Relaxed structures: Im-3m Mo(111) on P-6m2 TaN(10-11)

4 cells of Mo(111) on 6 of TaN(10-11), with [1-21] along [10-1-2]; the film is strained by −0.4% and −1.3% in the plane and +0.8% along its normal. The learned potential PET-MAD placed the film on the substrate, for up to three pairs of terminations. DFT then relaxed up to 6 Å on each side of the interface, with the rest of the substrate held and the rest of the film rigid, and the same atoms of each slab alone.

The interface (Mo52N42Ta42), relaxed in r2SCAN+rVV10:
136
Lattice="0 7.6785 0 -8.7915 0 0 0 0 38.4" pbc="T T F"
N -5.862 2.987 7.237
N -2.931 2.987 7.237
N -0.001 2.987 7.237
N -7.327 6.826 7.237
N -4.396 6.826 7.237
N -1.466 6.826 7.237
Ta -7.321 1.493 7.483
Ta -4.391 1.493 7.483
Ta -1.46 1.493 7.483
Ta -8.787 5.332 7.483
Ta -5.856 5.332 7.483
Ta -2.926 5.332 7.483
N -5.861 0.914 9.062
N -2.93 0.914 9.062
N 0.001 0.914 9.062
N -7.326 4.753 9.062
N -4.395 4.753 9.062
N -1.465 4.753 9.062
Ta -8.79 3.108 9.361
Ta -5.86 3.108 9.361
Ta -2.929 3.108 9.361
Ta -7.325 6.948 9.361
Ta -4.394 6.948 9.361
Ta -1.464 6.948 9.361
N -7.326 2.589 10.982
N -4.396 2.589 10.982
N -1.465 2.589 10.982
N -5.861 6.428 10.982
N -2.93 6.428 10.982
N 0 6.428 10.982
Ta -5.86 0.962 11.269
Ta -2.93 0.962 11.269
Ta 0.001 0.962 11.269
Ta -7.325 4.801 11.269
Ta -4.395 4.801 11.269
Ta -1.464 4.801 11.269
N -7.326 0.446 12.853
N -4.396 0.446 12.853
N -1.465 0.446 12.853
N -5.861 4.285 12.853
N -2.93 4.285 12.853
N 0 4.285 12.853
Ta -7.326 2.646 13.17
Ta -4.396 2.646 13.17
Ta -1.465 2.646 13.17
Ta -5.861 6.485 13.17
Ta -2.93 6.485 13.17
Ta 0 6.485 13.17
N -1.465 5.957 14.749
N -8.787 2.123 14.751
N -5.861 2.134 14.77
N -2.935 2.123 14.75
N -7.32 5.969 14.767
N -4.402 5.968 14.767
Ta -7.32 0.489 15.078
Ta -4.402 0.489 15.078
Ta -1.465 0.476 15.059
Ta -8.787 4.325 15.069
Ta -5.861 4.334 15.085
Ta -2.936 4.324 15.069
N -1.466 3.786 16.625
N -8.784 7.636 16.631
N -2.938 7.635 16.631
N -7.32 3.825 16.676
N -4.403 3.824 16.674
N -5.862 7.673 16.699
Ta -8.78 2.152 16.958
Ta -5.862 2.193 17.017
Ta -2.943 2.151 16.957
Ta -7.324 6.024 17.006
Ta -4.399 6.023 17.005
Ta -1.465 5.979 16.964
N -1.467 1.584 18.393
N -2.861 5.468 18.526
N -0.07 5.471 18.529
N -7.355 1.706 18.563
N -4.367 1.704 18.563
N -5.861 5.598 18.586
Ta -1.466 3.705 18.842
Ta -7.365 3.91 18.93
Ta -4.357 3.908 18.927
Ta -2.877 7.658 18.856
Ta -0.058 7.663 18.857
Ta -5.861 0.118 18.994
Mo -1.455 5.829 20.508
Mo -8.006 1.92 20.626
Mo -3.693 1.927 20.623
Mo -5.849 5.657 20.69
Mo -5.851 3.14 21.456
Mo -1.452 3.174 21.508
Mo -7.981 6.999 21.476
Mo -3.72 7 21.478
Mo -5.85 0.608 22.34
Mo -1.455 0.6 22.274
Mo -8.059 4.465 22.324
Mo -3.64 4.465 22.323
Mo -1.454 5.725 23.236
Mo -8.041 1.859 23.299
Mo -3.659 1.861 23.297
Mo -5.85 5.68 23.349
Mo -5.85 3.139 24.188
Mo -1.454 3.143 24.152
Mo -8.055 6.983 24.168
Mo -3.645 6.983 24.168
Mo -5.85 0.578 25.102
Mo -1.455 0.584 25.075
Mo -8.063 4.422 25.093
Mo -3.637 4.422 25.093
Mo -8.049 1.848 25.981
Mo -3.653 1.848 25.981
Mo -5.851 5.687 25.981
Mo -1.455 5.687 25.981
Mo -5.849 3.13 26.939
Mo -1.454 3.13 26.939
Mo -8.047 6.969 26.939
Mo -3.652 6.969 26.939
Mo -5.849 0.569 27.835
Mo -1.453 0.569 27.835
Mo -8.046 4.408 27.835
Mo -3.651 4.408 27.835
Mo -8.046 1.852 28.74
Mo -3.65 1.852 28.74
Mo -5.848 5.691 28.74
Mo -1.452 5.691 28.74
Mo -5.847 3.131 29.737
Mo -1.451 3.131 29.737
Mo -8.045 6.971 29.737
Mo -3.649 6.971 29.737
Mo -5.846 0.568 30.484
Mo -1.45 0.568 30.484
Mo -8.044 4.407 30.484
Mo -3.648 4.407 30.484
Mo -8.043 1.849 31.203
Mo -3.647 1.849 31.203
Mo -5.845 5.689 31.203
Mo -1.449 5.689 31.203

The strained slab of Im-3m Mo(111) alone (Mo52), relaxed in r2SCAN+rVV10:
52
Lattice="0 7.6785 0 -8.7915 0 0 0 0 24" pbc="T T F"
Mo -8.052 1.914 6.77
Mo -3.656 1.914 6.77
Mo -5.854 5.753 6.77
Mo -1.458 5.753 6.77
Mo -5.854 3.198 7.499
Mo -1.458 3.198 7.499
Mo -8.052 7.037 7.499
Mo -3.656 7.037 7.499
Mo -5.854 0.66 8.248
Mo -1.459 0.66 8.248
Mo -8.052 4.5 8.248
Mo -3.656 4.5 8.248
Mo -8.052 1.901 9.244
Mo -3.656 1.901 9.244
Mo -5.854 5.74 9.244
Mo -1.459 5.74 9.244
Mo -5.854 3.183 10.138
Mo -1.459 3.183 10.138
Mo -8.052 7.022 10.138
Mo -3.657 7.022 10.138
Mo -5.854 0.62 11.081
Mo -1.459 0.62 11.081
Mo -8.052 4.46 11.081
Mo -3.656 4.46 11.081
Mo -8.053 1.885 11.99
Mo -3.657 1.885 11.99
Mo -5.855 5.725 11.99
Mo -1.459 5.725 11.99
Mo -5.854 3.167 12.948
Mo -1.458 3.167 12.948
Mo -8.052 7.006 12.948
Mo -3.656 7.006 12.948
Mo -5.853 0.606 13.844
Mo -1.457 0.606 13.844
Mo -8.051 4.445 13.844
Mo -3.655 4.445 13.844
Mo -8.05 1.889 14.749
Mo -3.654 1.889 14.749
Mo -5.852 5.728 14.749
Mo -1.456 5.728 14.749
Mo -5.851 3.169 15.746
Mo -1.455 3.169 15.746
Mo -8.049 7.008 15.746
Mo -3.653 7.008 15.746
Mo -5.85 0.605 16.493
Mo -1.455 0.605 16.493
Mo -8.048 4.444 16.493
Mo -3.652 4.444 16.493
Mo -8.047 1.887 17.212
Mo -3.651 1.887 17.212
Mo -5.849 5.726 17.212
Mo -1.453 5.726 17.212
